Relaxed structures: P42/nmc Zn3P2(100) on I-42d CuInS2(110)

1 cell of Zn3P2(100) on 2 of CuInS2(110), with [010] along [1-10]; the film is strained by −1.8% and −2.8% in the plane and +1.5% along its normal. The learned potential PET-MAD placed the film on the substrate, for up to three pairs of terminations. DFT then relaxed up to 6 Å on each side of the interface, with the rest of the substrate held and the rest of the film rigid, and the same atoms of each slab alone.

The strained slab of P42/nmc Zn3P2(100) alone (48 P and 72 Zn atoms), relaxed in r2SCAN+rVV10:
120
Lattice="4.4591 6.3681 0 -9.0945 6.3681 0 0 0 38.4" pbc="T T F"
P 1.037 3.693 6.876
P 3.404 7.069 6.869
Zn -7.925 7.742 7.077
Zn 1.48 5.901 7.279
Zn -1.018 2.901 7.592
P 0.001 6.927 8.811
P -4.506 10.091 8.837
Zn 2.136 3.54 8.922
Zn 3.923 6.09 8.914
P -6.734 6.91 8.866
P -2.434 3.881 9.073
Zn -4.742 7.824 9.341
Zn -2.462 11.096 9.348
Zn -1.944 6.032 9.418
Zn 0.166 9.061 9.42
Zn 1.222 6.08 10.636
Zn -1.07 2.934 10.75
Zn -7.707 7.586 10.962
Zn -3.812 9.597 11.033
P 1.13 3.744 11.096
P -3.433 6.991 11.072
P 3.388 6.953 11.097
P -1.226 10.156 11.075
Zn -3.523 4.657 11.358
Zn -1.35 7.889 11.551
P -2.268 3.812 13.113
Zn -6.554 4.647 13.116
Zn -0.157 4.685 13.114
P -6.837 6.964 13.115
P 0.032 6.962 13.113
Zn -4.553 7.441 13.116
Zn 2.117 7.896 13.111
Zn -6.825 9.6 13.116
P -4.552 10.099 13.115
Zn -4.843 12.403 13.111
Zn -3.548 4.662 14.861
Zn -1.247 7.812 14.866
P 1.081 3.766 15.126
P 3.345 6.962 15.12
Zn -7.792 7.627 15.124
P -3.43 6.978 15.163
Zn -3.651 9.483 15.163
P -1.235 10.152 15.165
Zn -1.103 2.933 15.421
Zn 1.202 6.08 15.433
Zn 2.203 3.301 17.175
P -2.376 3.791 17.175
Zn -6.607 4.705 17.173
Zn -2.188 6.067 17.179
Zn 4.202 6.098 17.17
P -0.078 6.943 17.174
P -6.891 7.012 17.174
Zn -4.623 7.516 17.169
Zn -0.004 9.226 17.179
P -4.605 10.151 17.172
Zn -1.103 2.932 18.929
Zn 1.197 6.082 18.919
P 1.081 3.765 19.222
P -3.436 6.981 19.181
P 3.347 6.958 19.219
Zn -7.792 7.627 19.223
Zn -3.656 9.486 19.183
P -1.237 10.154 19.183
Zn -3.555 4.668 19.491
Zn -1.253 7.814 19.483
P -2.268 3.812 21.23
Zn -6.554 4.647 21.234
Zn -0.157 4.685 21.232
P -6.837 6.964 21.233
P 0.032 6.962 21.23
Zn -4.553 7.441 21.233
Zn 2.117 7.896 21.229
Zn -6.825 9.6 21.233
P -4.552 10.099 21.233
Zn -4.843 12.403 21.229
Zn -3.548 4.662 22.979
Zn -1.247 7.812 22.984
P 1.081 3.766 23.244
P 3.345 6.962 23.237
Zn -7.792 7.627 23.242
P -3.43 6.978 23.28
Zn -3.651 9.483 23.281
P -1.235 10.152 23.282
Zn -1.103 2.933 23.538
Zn 1.202 6.08 23.551
Zn 2.203 3.301 25.293
P -2.376 3.791 25.292
Zn -6.607 4.705 25.29
Zn -2.188 6.067 25.297
Zn 4.202 6.098 25.287
P -0.078 6.943 25.292
P -6.891 7.012 25.291
Zn -4.623 7.516 25.287
Zn -0.004 9.226 25.296
P -4.605 10.151 25.289
Zn -0.987 2.852 26.837
Zn 1.195 6.074 27.022
P -3.471 7.003 27.284
P 3.344 6.964 27.347
P -1.278 10.149 27.286
P 1.084 3.749 27.355
Zn -7.626 7.513 27.364
Zn -3.736 9.522 27.447
Zn -1.262 7.798 27.623
Zn -3.593 4.677 27.754
Zn -0.442 4.712 28.947
Zn 1.928 8.076 28.944
Zn -6.679 9.282 29.068
Zn -4.512 12.37 29.056
P 0.09 6.853 29.308
Zn -6.313 4.649 29.442
Zn -4.498 7.226 29.432
P -2.387 3.836 29.584
P -6.94 7.023 29.563
P -4.69 10.192 29.56
Zn -1.327 7.837 30.778
Zn -3.862 4.86 31.138
Zn -3.523 9.366 31.373
P -3.387 7.056 31.464
P -1.304 10.037 31.472
